Relaxed structures from a DFT study of MgCp2 adsorbed on bare Ge(100), with buckled dimers (p(2×2))

They can include metastable forms and reference structures, such as a clean host or a free molecule. Learned potentials proposed many of the starting structures, and made any amorphous part.

A slab (C10Ge56H26Mg), relaxed in r2SCAN+rVV10 with the first 32 atoms held:
93
Lattice="11.3135 0 0 0 11.3135 0 0 0 31" pbc="T T F"
H 3.683 0.842 5.007
H 9.322 0.855 5
H 4.815 1.974 5.007
H 10.459 1.992 5
H 0.855 3.665 5
H 6.498 3.683 5.007
H 1.992 4.802 5
H 7.63 4.815 5.007
H 3.665 6.511 5
H 9.34 6.498 5.007
H 4.802 7.649 5
H 10.472 7.63 5.007
H 0.842 9.34 5.007
H 6.511 9.322 5
H 1.974 10.472 5.007
H 7.649 10.459 5
Ge 2.828 0 5.938
Ge 8.485 0 5.938
Ge 0 2.828 5.938
Ge 5.657 2.828 5.938
Ge 2.828 5.657 5.938
Ge 8.485 5.657 5.938
Ge 0 8.485 5.938
Ge 5.657 8.485 5.938
Ge 1.414 1.414 7.353
Ge 7.071 1.414 7.353
Ge 4.243 4.243 7.353
Ge 9.899 4.243 7.353
Ge 1.414 7.071 7.353
Ge 7.071 7.071 7.353
Ge 4.243 9.899 7.353
Ge 9.899 9.899 7.353
Ge 11.306 0.007 8.759
Ge 8.518 2.796 8.758
Ge 2.786 2.87 8.757
Ge 0.013 5.649 8.762
Ge 5.646 5.667 8.763
Ge 2.88 8.433 8.761
Ge 8.444 8.527 8.758
Ge 5.664 11.301 8.762
Ge 4.223 1.438 10.078
Ge 7.086 4.227 10.092
Ge 9.875 7.088 10.078
Ge 1.442 9.871 10.073
Ge 9.913 1.4 10.245
Ge 1.409 4.271 10.263
Ge 4.266 7.047 10.279
Ge 7.042 9.904 10.262
Ge 5.614 2.858 11.462
Ge 8.456 5.697 11.462
Ge 0.002 8.485 11.457
Ge 2.828 11.311 11.457
Ge 8.48 0.001 11.693
Ge 11.312 2.833 11.694
Ge 2.843 5.644 11.75
Ge 5.668 8.47 11.749
Ge 1.547 1.439 13.034
Ge 7.046 1.535 12.997
Ge 9.778 4.266 13
Ge 9.873 9.765 13.033
Ge 4.257 4.098 13.09
Ge 7.216 7.056 13.088
Ge 1.449 7.231 13.06
Ge 4.082 9.863 13.06
Ge 4.919 0.697 13.848
Ge 10.615 6.396 13.85
Ge 0.686 10.626 13.852
Ge 6.24 5.075 14.215
Ge 7.993 3.319 14.395
Ge 3.229 2.386 14.631
Ge 8.923 8.085 14.631
Ge 2.381 8.931 14.675
H 5.066 6.296 16.066
H 9.343 11.27 16.16
H 11.274 1.827 16.275
C 5.808 5.521 16.256
H 4.462 3.762 16.692
H 7.62 6.789 16.709
C 9.477 0.69 16.945
Mg 8.415 2.813 16.875
C 5.387 4.281 16.898
C 7.061 5.886 16.908
C 10.492 1.671 17.005
C 6.341 3.905 17.81
C 7.39 4.911 17.816
C 8.65 0.838 18.087
C 10.298 2.433 18.186
H 7.804 0.216 18.343
H 6.274 3.053 18.477
H 10.929 3.238 18.533
H 8.239 4.939 18.49
C 9.161 1.913 18.86
H 8.775 2.254 19.811

A slab (C10Ge56H26Mg), relaxed in r2SCAN+rVV10 with the first 32 atoms held:
93
Lattice="11.3135 0 0 0 11.3135 0 0 0 31" pbc="T T F"
H 3.683 0.842 5.007
H 9.322 0.855 5
H 4.815 1.974 5.007
H 10.459 1.992 5
H 0.855 3.665 5
H 6.498 3.683 5.007
H 1.992 4.802 5
H 7.63 4.815 5.007
H 3.665 6.511 5
H 9.34 6.498 5.007
H 4.802 7.649 5
H 10.472 7.63 5.007
H 0.842 9.34 5.007
H 6.511 9.322 5
H 1.974 10.472 5.007
H 7.649 10.459 5
Ge 2.828 0 5.938
Ge 8.485 0 5.938
Ge 0 2.828 5.938
Ge 5.657 2.828 5.938
Ge 2.828 5.657 5.938
Ge 8.485 5.657 5.938
Ge 0 8.485 5.938
Ge 5.657 8.485 5.938
Ge 1.414 1.414 7.353
Ge 7.071 1.414 7.353
Ge 4.243 4.243 7.353
Ge 9.899 4.243 7.353
Ge 1.414 7.071 7.353
Ge 7.071 7.071 7.353
Ge 4.243 9.899 7.353
Ge 9.899 9.899 7.353
Ge 11.303 0.004 8.759
Ge 8.528 2.785 8.761
Ge 2.787 2.866 8.758
Ge 0.016 5.639 8.756
Ge 5.65 5.677 8.758
Ge 2.873 8.444 8.763
Ge 8.436 8.531 8.758
Ge 5.66 11.308 8.766
Ge 4.21 1.435 10.095
Ge 7.083 4.225 10.074
Ge 9.882 7.088 10.061
Ge 1.446 9.892 10.085
Ge 9.92 1.385 10.259
Ge 1.399 4.256 10.261
Ge 4.274 7.061 10.267
Ge 7.046 9.917 10.267
Ge 8.501 5.652 11.448
Ge 0.006 8.472 11.438
Ge 5.668 2.83 11.453
Ge 2.846 11.285 11.492
Ge 8.465 0.012 11.721
Ge 0.024 2.793 11.714
Ge 2.858 5.639 11.707
Ge 5.64 8.514 11.748
Ge 7.018 1.552 13.019
Ge 9.742 4.157 13.029
Ge 7.198 7.057 13.026
Ge 1.489 7.23 13.02
Ge 9.913 9.77 13.014
Ge 1.601 1.448 13.082
Ge 4.204 4.06 13.067
Ge 4.108 9.936 13.097
Ge 6.351 4.911 13.83
Ge 10.737 6.23 13.807
Ge 0.733 10.619 13.848
Ge 5.046 0.627 14.197
Ge 9.044 7.917 14.455
Ge 8.036 3.221 14.618
Ge 3.259 2.412 14.732
Ge 2.405 8.912 14.66
H 7.256 10.085 14.666
C 6.612 10.149 15.538
H 6.087 8.037 15.904
C 6.003 0.072 16.017
H 6.591 0.979 16.151
C 5.984 9.084 16.172
Mg 8.484 9.256 16.689
H 10.219 0.445 16.921
C 5.05 10.974 17.03
C 5.035 9.606 17.109
H 0.18 9.4 17.181
C 9.89 10.918 17.517
H 4.458 0.345 17.621
H 4.395 9.008 17.739
C 10.566 9.679 17.663
C 8.723 10.879 18.323
H 8.002 0.362 18.438
C 9.812 8.871 18.548
H 10.071 7.874 18.874
C 8.671 9.613 18.957
H 7.912 9.284 19.652

A slab (C10Ge56H26Mg), relaxed in r2SCAN+rVV10 with the first 32 atoms held:
93
Lattice="11.3135 0 0 0 11.3135 0 0 0 31" pbc="T T F"
H 3.683 0.842 5.007
H 9.322 0.855 5
H 4.815 1.974 5.007
H 10.459 1.992 5
H 0.855 3.665 5
H 6.498 3.683 5.007
H 1.992 4.802 5
H 7.63 4.815 5.007
H 3.665 6.511 5
H 9.34 6.498 5.007
H 4.802 7.649 5
H 10.472 7.63 5.007
H 0.842 9.34 5.007
H 6.511 9.322 5
H 1.974 10.472 5.007
H 7.649 10.459 5
Ge 2.828 0 5.938
Ge 8.485 0 5.938
Ge 0 2.828 5.938
Ge 5.657 2.828 5.938
Ge 2.828 5.657 5.938
Ge 8.485 5.657 5.938
Ge 0 8.485 5.938
Ge 5.657 8.485 5.938
Ge 1.414 1.414 7.353
Ge 7.071 1.414 7.353
Ge 4.243 4.243 7.353
Ge 9.899 4.243 7.353
Ge 1.414 7.071 7.353
Ge 7.071 7.071 7.353
Ge 4.243 9.899 7.353
Ge 9.899 9.899 7.353
Ge 11.307 0.006 8.765
Ge 8.519 2.794 8.756
Ge 2.789 2.869 8.759
Ge 0.015 5.649 8.758
Ge 5.642 5.671 8.763
Ge 2.872 8.441 8.764
Ge 8.444 8.527 8.758
Ge 5.664 11.302 8.758
Ge 4.228 1.436 10.081
Ge 7.086 4.226 10.082
Ge 9.882 7.089 10.074
Ge 1.438 9.876 10.094
Ge 9.912 1.402 10.252
Ge 1.409 4.275 10.259
Ge 4.258 7.056 10.275
Ge 7.039 9.91 10.258
Ge 8.454 5.698 11.442
Ge 2.825 0.016 11.476
Ge 5.617 2.864 11.455
Ge 11.296 8.491 11.476
Ge 0.007 2.83 11.696
Ge 2.843 5.643 11.745
Ge 5.672 8.475 11.739
Ge 8.483 11.31 11.701
Ge 7.009 1.502 13.008
Ge 9.814 4.308 12.993
Ge 1.559 1.465 13.071
Ge 4.296 4.135 13.075
Ge 7.179 7.016 13.054
Ge 1.454 7.234 13.063
Ge 9.846 9.754 13.074
Ge 4.083 9.861 13.062
Ge 0.676 10.636 13.835
Ge 4.872 0.707 13.859
Ge 10.606 6.445 13.85
Ge 7.807 3.517 14.195
Ge 6.051 5.272 14.387
Ge 8.847 8.051 14.648
Ge 3.256 2.458 14.656
Ge 2.363 8.953 14.659
H 9.123 2.123 15.807
C 8.434 2.91 16.112
H 9.87 4.61 16.481
H 5.068 8.592 16.576
H 6.608 1.698 16.653
C 8.954 4.108 16.759
C 7.227 2.562 16.852
Mg 5.972 5.69 16.945
H 3.114 6.797 16.925
C 5.045 7.821 17.335
C 4.015 6.872 17.517
C 7.015 3.51 17.819
C 8.095 4.478 17.76
C 6.047 7.578 18.309
H 8.234 5.314 18.433
H 6.954 8.149 18.442
H 6.211 3.502 18.545
C 4.373 6.036 18.605
H 3.778 5.229 19.008
C 5.626 6.48 19.102
H 6.153 6.069 19.951

A slab (C10Ge56H26Mg), relaxed in r2SCAN+rVV10 with the first 32 atoms held:
93
Lattice="11.3135 0 0 0 11.3135 0 0 0 31" pbc="T T F"
H 3.683 0.842 5.007
H 9.322 0.855 5
H 4.815 1.974 5.007
H 10.459 1.992 5
H 0.855 3.665 5
H 6.498 3.683 5.007
H 1.992 4.802 5
H 7.63 4.815 5.007
H 3.665 6.511 5
H 9.34 6.498 5.007
H 4.802 7.649 5
H 10.472 7.63 5.007
H 0.842 9.34 5.007
H 6.511 9.322 5
H 1.974 10.472 5.007
H 7.649 10.459 5
Ge 2.828 0 5.938
Ge 8.485 0 5.938
Ge 0 2.828 5.938
Ge 5.657 2.828 5.938
Ge 2.828 5.657 5.938
Ge 8.485 5.657 5.938
Ge 0 8.485 5.938
Ge 5.657 8.485 5.938
Ge 1.414 1.414 7.353
Ge 7.071 1.414 7.353
Ge 4.243 4.243 7.353
Ge 9.899 4.243 7.353
Ge 1.414 7.071 7.353
Ge 7.071 7.071 7.353
Ge 4.243 9.899 7.353
Ge 9.899 9.899 7.353
Ge 11.304 0.007 8.762
Ge 8.529 2.78 8.759
Ge 2.784 2.872 8.762
Ge 0.005 5.649 8.758
Ge 5.646 5.666 8.759
Ge 2.868 8.44 8.757
Ge 8.445 8.531 8.764
Ge 5.675 11.306 8.756
Ge 4.229 1.43 10.072
Ge 7.089 4.215 10.075
Ge 9.883 7.094 10.087
Ge 1.43 9.868 10.081
Ge 9.917 1.39 10.267
Ge 1.384 4.264 10.26
Ge 4.261 7.052 10.258
Ge 7.06 9.933 10.266
Ge 2.832 0.002 11.437
Ge 5.646 2.835 11.468
Ge 8.477 5.653 11.455
Ge 11.291 8.5 11.48
Ge 8.493 0.005 11.75
Ge 11.308 2.825 11.722
Ge 2.803 5.674 11.712
Ge 5.648 8.507 11.702
Ge 1.569 1.394 12.993
Ge 4.171 4.098 13.045
Ge 7.21 7.117 13.023
Ge 4.083 9.879 13.046
Ge 7.099 1.591 13.073
Ge 9.744 4.231 13.057
Ge 1.454 7.255 13.066
Ge 9.894 9.748 13.077
Ge 4.952 0.708 13.82
Ge 6.293 5.009 13.809
Ge 10.626 6.373 13.823
Ge 0.653 10.67 14.048
Ge 3.236 2.371 14.614
Ge 7.978 3.36 14.649
Ge 8.913 8.023 14.642
Ge 2.429 8.92 14.699
H 10.302 1.786 15.01
C 10.333 0.934 15.674
H 8.196 0.457 15.982
C 0.222 0.278 16.135
H 1.208 0.736 16.144
C 9.233 0.251 16.205
C 9.722 10.505 17.036
C 11.119 10.53 17.016
H 9.108 9.776 17.544
H 0.47 9.852 17.53
H 10.369 4.294 17.796
Mg 10.333 1.286 17.96
C 10.431 3.51 18.537
H 1.309 3.111 18.665
C 0.305 2.881 18.992
H 8.296 3.199 19.099
C 9.335 2.928 19.222
C 11.256 1.908 19.962
C 9.843 1.937 20.103
H 0.625 1.276 20.511
H 9.262 1.331 20.783

The free adsorbate (C10H10Mg), relaxed in r2SCAN+rVV10:
21
C10H10Mg
Mg 0 0 0.003
C 1.885 -1.002 -0.912
C 0.86 -1.98 -0.855
C 0.541 -2.202 0.509
C 1.369 -1.361 1.295
C 2.2 -0.62 0.417
H 2.354 -0.625 -1.808
H 0.41 -2.478 -1.701
H -0.194 -2.899 0.883
H 1.376 -1.306 2.373
H 2.951 0.099 0.71
C -1.249 1.471 -1.29
C -2.155 0.652 -0.57
C -1.977 0.912 0.812
C -0.961 1.892 0.946
C -0.511 2.238 -0.353
H -1.148 1.513 -2.365
H -2.865 -0.039 -0.999
H -2.528 0.455 1.621
H -0.603 2.313 1.874
H 0.25 2.967 -0.589
